Relaxed surfaces of BeAl2O4 (R-3)

Miller indices refer to the conventional cell with roughly a = 13.1 Å, c = 8.7 Å. A slab's termination, or an adsorbate's site, needn't be the most stable one. Unless it was free, the lattice is the bulk crystal's, which may come from another functional.

A (10-10) slab (36 Al, 18 Be and 72 O atoms), relaxed in r2SCAN:
126
Lattice="8.7148 0 0 0 13.0851 0 0 0 25.4213" pbc="T T F"
O 6.177 1.94 6.87
O 2.754 2.1 7.434
Al 6.878 0.561 7.586
O 8.694 1.325 7.551
O 7.937 12.139 7.584
Be 0.631 13.038 7.684
Be 3.364 3.493 7.769
Al 0.846 2.843 8.044
Al 6.389 3.189 8.012
O 2.133 12.573 8.001
O 4.828 4.112 8.054
O 7.999 3.987 8.198
O 2.049 4.256 8.171
O 5.16 12.987 8.242
Al 3.519 0.794 8.331
O 4.969 8.552 8.406
O 7.92 8.947 8.476
O 2.207 9.093 8.537
Al 7.861 10.753 8.682
Al 2.226 10.912 8.769
O 6.544 6.232 9.125
Al 6.422 8.044 9.093
Be 3.675 8.231 9.121
Be 5.132 11.713 9.126
Al 0.742 8.277 9.183
Al 4.969 5.4 9.311
Be 7.937 5.357 9.279
O 3.525 6.44 9.319
O 0.592 6.472 9.254
Al 2.05 5.475 9.454
O 0.643 10.986 9.582
O 3.747 11.216 9.628
O 6.462 2.31 9.673
O 6.433 11.048 9.663
O 0.813 2.323 9.79
O 3.695 1.873 9.874
Al 7.971 2.761 10.516
Be 5.081 2.575 10.55
Al 2.289 2.66 10.673
O 5.003 4.28 10.721
O 7.958 4.521 10.731
O 6.54 8.524 10.819
O 3.635 8.673 10.753
O 2.221 4.419 10.894
O 0.709 8.769 10.883
Be 0.701 10.383 11.126
Al 3.639 10.356 11.18
Al 6.551 10.214 11.269
O 2.091 10.9 11.794
O 8.053 10.843 11.952
O 8.056 2.014 12.143
Al 3.649 7.604 12.126
Be 6.525 7.616 12.142
O 5.094 10.81 12.077
O 5.103 2.075 12.159
O 2.171 6.652 12.211
O 5.146 6.679 12.224
Al 0.726 7.669 12.229
O 2.143 1.93 12.257
O 7.914 6.806 12.344
Al 5.04 4.898 12.372
Be 2.171 5.009 12.419
Al 7.962 5.061 12.394
Be 0.734 1.533 13.003
Al 3.658 1.481 13.027
Al 6.58 1.644 13.049
O 3.706 12.822 13.078
O 0.762 4.613 13.164
Al 2.179 11.958 13.192
O 6.473 12.948 13.198
O 0.734 12.975 13.21
O 3.564 4.529 13.279
O 6.517 4.468 13.262
O 6.526 8.817 13.344
Be 5.095 12.012 13.28
Al 7.971 12.023 13.296
O 3.567 8.785 13.469
O 0.814 8.727 13.628
Al 7.98 9.272 14.241
Al 5.069 9.414 14.152
Be 2.204 9.244 14.296
O 0.684 2.123 14.527
O 2.196 10.859 14.538
O 5.08 11.103 14.602
O 3.662 2.022 14.691
O 6.617 2.263 14.7
Al 0.615 3.883 14.748
O 7.985 10.954 14.668
Al 3.649 3.781 14.905
Be 6.539 3.968 14.871
O 7.925 4.67 15.547
O 2.091 4.22 15.631
O 5.158 4.232 15.749
O 7.873 8.412 15.794
O 2.262 8.641 15.84
O 5.186 8.579 15.758
Al 0.855 1.068 15.967
O 8.095 0.102 16.102
Al 6.65 1.142 16.11
Be 3.683 1.185 16.143
O 2.313 0.07 16.168
Al 2.163 11.351 16.238
O 5.076 0.31 16.296
Be 6.488 7.915 16.295
Be 7.945 11.396 16.301
Al 5.197 11.583 16.328
Al 0.679 8.715 16.652
Al 3.759 8.874 16.739
O 0.698 10.535 16.884
O 3.7 10.681 16.945
O 6.651 11.076 17.016
Al 8.1 5.748 17.091
O 0.856 2.286 17.25
O 3.621 2.556 17.223
O 6.46 6.64 17.179
O 6.791 2.431 17.367
Al 5.231 3.353 17.41
Al 2.059 3.699 17.378
O 0.772 7.055 17.42
Be 8.255 3.049 17.653
Be 2.274 6.589 17.737
Al 4.742 5.982 17.836
O 3.683 7.488 17.837
O 2.926 5.217 17.87
O 0.151 4.442 17.988
O 5.442 4.603 18.552

A (0001) slab (48 Al, 24 Be and 96 O atoms), relaxed in r2SCAN:
168
Lattice="13.0851 0 0 6.5425 11.332 0 0 0 24.2336" pbc="T T F"
O 15.175 4.507 6.968
O 9.401 7.269 6.968
O 14.68 10.888 6.968
O 13.3 2.486 7.118
O 12.041 6.253 7.088
O 14.735 7.301 7.088
O 12.48 9.11 7.088
O 8.588 9.903 7.118
O 17.367 10.275 7.118
Al 13.846 5.785 7.232
Al 11.172 7.78 7.232
Al 14.237 9.099 7.232
Be 7.627 0.992 7.288
O 8.909 1.913 7.288
O 3.745 2.661 7.288
Be 3.588 4.231 7.288
Be 8.412 6.109 7.288
O 6.974 6.759 7.288
Al 9.819 0.27 7.513
Al 1.867 2.693 7.513
Al 7.941 8.369 7.513
O 6.579 1.474 8.323
O 11.007 3.815 8.271
O 4.529 4.897 8.323
O 8.519 4.961 8.323
O 17.362 7.625 8.271
O 10.885 11.224 8.271
Al 4.768 1.587 8.364
Al 12.145 2.416 8.378
Al 9.327 3.336 8.364
Al 5.533 6.409 8.364
Al 18.005 9.31 8.378
Al 9.105 10.938 8.378
Be 11.696 5.287 8.477
Be 15.743 7.485 8.477
Be 11.816 9.891 8.477
O 10.953 1.111 8.673
O 2.029 1.291 8.673
O 13.25 5.073 8.74
O 10.853 8.653 8.74
O 6.646 8.93 8.673
O 15.152 8.938 8.74
O 8.778 0.154 9.749
O 2.287 3.653 9.749
O 8.563 7.525 9.749
Al 7.584 1.493 9.855
O 4.713 2.396 9.949
O 8.654 2.883 9.949
Al 4.043 4.018 9.855
Al 8 5.822 9.855
O 6.261 6.053 9.949
O 11.061 6.13 9.872
O 15.331 6.514 9.872
O 12.864 10.02 9.872
Be 10.516 0.266 9.989
Be 1.515 2.092 9.989
O 12.992 2.431 9.972
Be 7.597 8.974 9.989
O 17.569 10.036 9.972
O 8.694 10.197 9.972
Al 14.324 5.052 10.06
Al 10.298 7.732 10.06
Al 14.632 9.879 10.06
Be 5.056 1.581 11.327
Be 9.188 3.588 11.327
Be 5.384 6.163 11.327
O 4.38 0.077 11.371
O 10.909 0.947 11.369
O 1.908 1.411 11.369
O 6.704 1.362 11.375
Al 11.92 2.375 11.358
O 10.829 3.755 11.371
O 4.37 4.845 11.375
O 8.553 5.125 11.375
Al 11.569 5.352 11.381
Al 15.751 7.343 11.381
O 4.419 7.5 11.371
O 6.81 8.974 11.369
Al 18.153 9.135 11.358
Al 11.935 9.969 11.381
Al 9.182 11.154 11.358
O 13.339 5.167 11.523
O 10.891 8.528 11.523
O 15.025 8.968 11.523
O 4.602 2.364 12.711
O 8.737 2.804 12.711
O 6.288 6.165 12.711
Al 10.445 0.178 12.875
Al 7.692 1.363 12.853
Al 1.474 2.197 12.875
O 12.818 2.358 12.864
O 15.209 3.832 12.862
Al 3.876 3.989 12.853
Be 14.243 5.169 12.906
Al 8.059 5.98 12.853
O 11.075 6.207 12.858
O 15.257 6.487 12.858
O 8.799 7.577 12.862
Be 10.44 7.744 12.906
Al 7.708 8.957 12.875
Be 14.572 9.75 12.906
O 17.719 9.921 12.864
O 12.923 9.97 12.858
O 8.718 10.385 12.864
O 15.247 11.255 12.862
Al 4.995 1.453 14.173
Be 12.031 2.358 14.244
Al 9.329 3.6 14.173
Al 5.303 6.28 14.173
Be 18.113 9.24 14.244
Be 9.112 11.066 14.244
O 10.934 1.135 14.262
O 2.059 1.296 14.262
O 13.367 5.279 14.285
O 10.974 8.449 14.285
O 6.635 8.901 14.262
O 14.915 8.936 14.285
O 6.764 1.312 14.361
O 4.297 4.818 14.361
O 8.567 5.202 14.361
Al 11.627 5.51 14.379
Al 15.584 7.314 14.379
Al 12.043 9.839 14.379
O 11.065 3.807 14.484
O 17.34 7.679 14.484
O 10.85 11.178 14.484
O 4.476 2.394 15.494
O 8.774 2.679 15.494
O 6.378 6.259 15.494
O 12.982 2.402 15.56
O 17.599 10.041 15.56
O 8.675 10.221 15.56
Be 7.812 1.441 15.757
Be 3.884 3.847 15.757
Be 7.932 6.045 15.757
Al 10.522 0.394 15.856
Al 1.622 2.022 15.856
Al 14.095 4.923 15.87
O 11.109 6.371 15.91
O 15.098 6.435 15.91
Al 10.301 7.996 15.87
Al 7.483 8.916 15.856
Al 14.859 9.745 15.87
O 13.048 9.858 15.91
O 8.742 0.108 15.963
O 2.265 3.707 15.963
O 8.62 7.517 15.963
Al 11.686 2.963 16.72
Al 17.761 8.639 16.72
Al 9.808 11.062 16.72
O 12.653 4.573 16.946
Be 11.215 5.223 16.946
Be 16.039 7.101 16.946
O 15.883 8.671 16.946
O 10.719 9.419 16.946
Be 12.001 10.34 16.946
Al 5.39 2.233 17.001
Al 8.456 3.552 17.001
Al 5.781 5.547 17.001
O 2.26 1.057 17.116
O 11.039 1.429 17.116
O 7.148 2.222 17.146
O 4.893 4.031 17.146
O 7.587 5.079 17.146
O 6.328 8.846 17.116
O 4.948 0.444 17.265
O 10.227 4.063 17.265
O 4.453 6.825 17.265

A (11-20) slab (24 Al, 12 Be and 48 O atoms), relaxed in r2SCAN:
84
Lattice="8.0939 0 0 3.1278 8.1342 0 0 0 25.825" pbc="T T F"
O 2.032 1.585 7.288
O 3.099 4.413 7.398
Be 2.789 5.931 7.415
O 6.716 5.985 7.416
O 3.977 6.911 7.354
O 5.862 3.21 7.519
O 4.514 0.598 7.662
Al 0.875 0.439 7.84
O 9.505 6.478 7.816
Al 1.995 3.184 7.926
O 7.422 1.089 8.102
Be 3.274 1.051 8.221
O 8.481 3.708 8.155
Al 8.098 5.441 8.203
Al 5.973 0.058 8.257
Be 7.052 2.73 8.293
Al 4.538 3.768 8.346
Al 5.398 6.406 8.335
O 3.316 2.645 9.243
O 5.358 8.064 9.173
O 4.751 5.177 9.442
O 6.665 2.864 9.94
O 5.784 0.037 10.034
O 7.824 5.654 9.964
Al 7.147 4.284 10.836
Be 8.257 6.95 10.844
Al 6.159 1.504 10.907
Al 5.389 8.035 10.995
Al 3.307 2.674 11.084
Be 4.41 5.318 11.064
O 4.119 6.904 11.419
O 1.996 1.572 11.525
O 3.103 4.354 11.552
O 6.906 7.48 11.669
O 4.759 2.041 11.84
O 5.769 4.813 11.806
O 7.523 1.08 11.924
O 8.447 3.68 11.908
O 9.41 6.494 11.946
Be 8.721 2.1 12.328
Al 10.814 7.507 12.294
Al 9.693 4.819 12.406
Al 7.139 7.382 13.419
Be 4.984 1.967 13.497
Al 6.019 4.694 13.531
O 5.258 0.387 13.917
O 6.182 2.987 13.901
O 7.423 5.708 13.88
O 0.852 2.026 13.985
O 2.969 7.388 14.019
O 1.833 4.721 14.156
O 3.615 2.495 14.3
O 5.636 7.847 14.273
O 4.62 5.298 14.406
Al 2.304 1.394 14.741
Al 3.349 4.167 14.83
Be 4.329 6.883 14.761
Al 7.546 2.563 14.918
Be 8.575 5.252 14.981
Al 9.686 7.917 14.989
O 7.921 4.03 15.791
O 7.04 1.203 15.885
O 9.009 6.547 15.861
O 3.987 7.024 16.383
O 2.295 1.423 16.582
O 3.38 4.138 16.652
Al 1.073 0.299 17.48
Be 6.652 1.337 17.532
Al 3.341 5.796 17.49
Be 2.337 3.016 17.604
Al 7.732 4.009 17.568
Al 8.735 6.76 17.622
O 5.224 0.359 17.67
O 6.283 2.978 17.723
Al 3.616 0.883 17.899
Al 4.736 3.628 17.985
O 7.327 5.723 18.009
O 9.19 3.469 18.163
O 7.843 0.857 18.306
O 10.117 6.216 18.409
Be 5.95 6.27 18.41
O 5.64 7.788 18.428
O 3.579 2.482 18.538
O 4.762 5.291 18.471

A (01-12) slab (36 Al, 18 Be and 72 O atoms), relaxed in r2SCAN:
126
Lattice="8.0939 0 0 0 13.0851 0 0 0 26.2541" pbc="T T F"
O 7.502 10.264 6.716
Be 8.073 8.985 7.142
O 6.907 0.075 7.592
O 7.365 7.671 7.646
Al 7.262 11.512 7.798
O 1.917 0.334 7.861
O 6.256 4.02 7.912
O 1.389 8.781 7.859
Be 1.826 1.759 8.164
Be 5.416 5.267 8.245
O 0.953 5.351 8.227
O 0.402 2.405 8.349
O 3.99 4.677 8.254
Al 4.767 3.091 8.63
Al 7.908 4.032 8.575
Al 0.86 7.234 8.631
Al 7.231 1.164 8.846
O 3.31 10.906 8.821
O 3.157 2.337 8.941
Al 2.538 5.215 9.067
Al 6.421 7.85 9.112
Al 1.925 9.801 9.13
Al 2.245 12.32 9.073
O 2.602 6.925 9.204
O 5.966 6.164 9.341
O 6.367 11.072 9.297
O 0.794 11.211 9.274
O 4.908 8.655 9.486
O 5.837 2.077 9.594
Al 4.783 10.427 9.679
Be 3.564 7.757 10.133
O 7.915 7.856 10.126
O 7.741 0.244 10.294
O 7.9 4.286 10.339
Be 7.557 11.689 10.264
Al 2.88 1.67 10.588
O 2.564 8.98 10.567
O 2.829 12.987 10.61
O 2.456 4.58 10.724
Al 6.59 5.339 10.775
O 5.257 4.241 11.102
O 1.341 2.284 11.168
Be 5.571 2.594 11.175
Be 1.071 3.884 11.292
O 4.581 10.955 11.372
O 4.099 6.793 11.464
Al 0.041 1.234 11.688
O 4.137 2.074 11.728
Al 3.808 5.049 11.749
Be 7.634 7.879 11.748
O 7.433 11.184 11.773
Be 3.343 11.963 11.837
O 7.164 6.315 12.108
O 6.743 2.184 12.205
O 6.208 8.707 12.187
Al 2.251 9.275 12.251
O 2.066 11.023 12.298
Al 5.954 10.444 12.354
Al 4.849 7.725 12.753
O 0.79 8.38 12.772
O 0.858 4.29 12.9
Al 0.569 11.659 12.921
O 0.576 0.308 13.079
O 3.842 12.778 13.175
Al 3.848 1.426 13.333
O 3.56 8.795 13.354
O 3.627 4.705 13.482
Al 7.662 5.36 13.501
Al 6.558 2.641 13.9
O 2.351 2.062 13.957
Al 2.166 3.81 14.003
O 5.768 10.901 14.049
O 6.304 4.379 14.068
O 5.348 6.77 14.146
Be 1.074 1.122 14.417
O 5.078 1.901 14.481
Be 4.877 5.206 14.506
Al 0.609 8.036 14.505
O 0.281 11.011 14.526
Al 4.376 11.851 14.566
O 0.318 6.292 14.791
O 7.93 2.13 14.882
Be 3.346 9.201 14.962
Be 6.94 10.491 15.079
O 3.076 10.801 15.086
O 7.254 8.844 15.152
Al 5.921 7.746 15.479
O 1.961 8.505 15.53
O 1.589 0.098 15.644
O 1.854 4.105 15.687
Al 1.537 11.415 15.666
O 4.611 8.799 15.916
Be 4.954 1.396 15.99
O 4.77 12.842 15.96
O 4.596 5.229 16.128
Be 0.853 5.328 16.122
Al 7.729 2.658 16.575
O 6.674 11.008 16.66
O 7.603 4.43 16.768
O 6.545 6.921 16.913
O 3.624 1.874 16.98
O 6.144 2.013 16.958
Al 2.492 3.284 17.124
Al 6.09 5.235 17.142
O 1.815 6.16 17.05
Al 2.172 0.765 17.181
Al 1.879 7.87 17.187
O 1.26 10.748 17.313
O 1.107 2.179 17.433
Al 5.28 11.921 17.409
Al 3.557 5.851 17.623
Al 7.745 9.994 17.624
Al 4.603 9.053 17.679
O 4.015 10.68 17.905
O 3.464 7.734 18.028
Be 7.095 7.818 18.009
O 0.428 8.408 18
Be 2.591 11.326 18.09
O 6.255 9.065 18.342
O 3.028 4.304 18.395
O 2.5 12.751 18.393
Al 5.249 1.573 18.457
O 5.146 5.414 18.608
O 5.604 13.01 18.662
Be 4.438 4.1 19.112
O 5.009 2.821 19.538
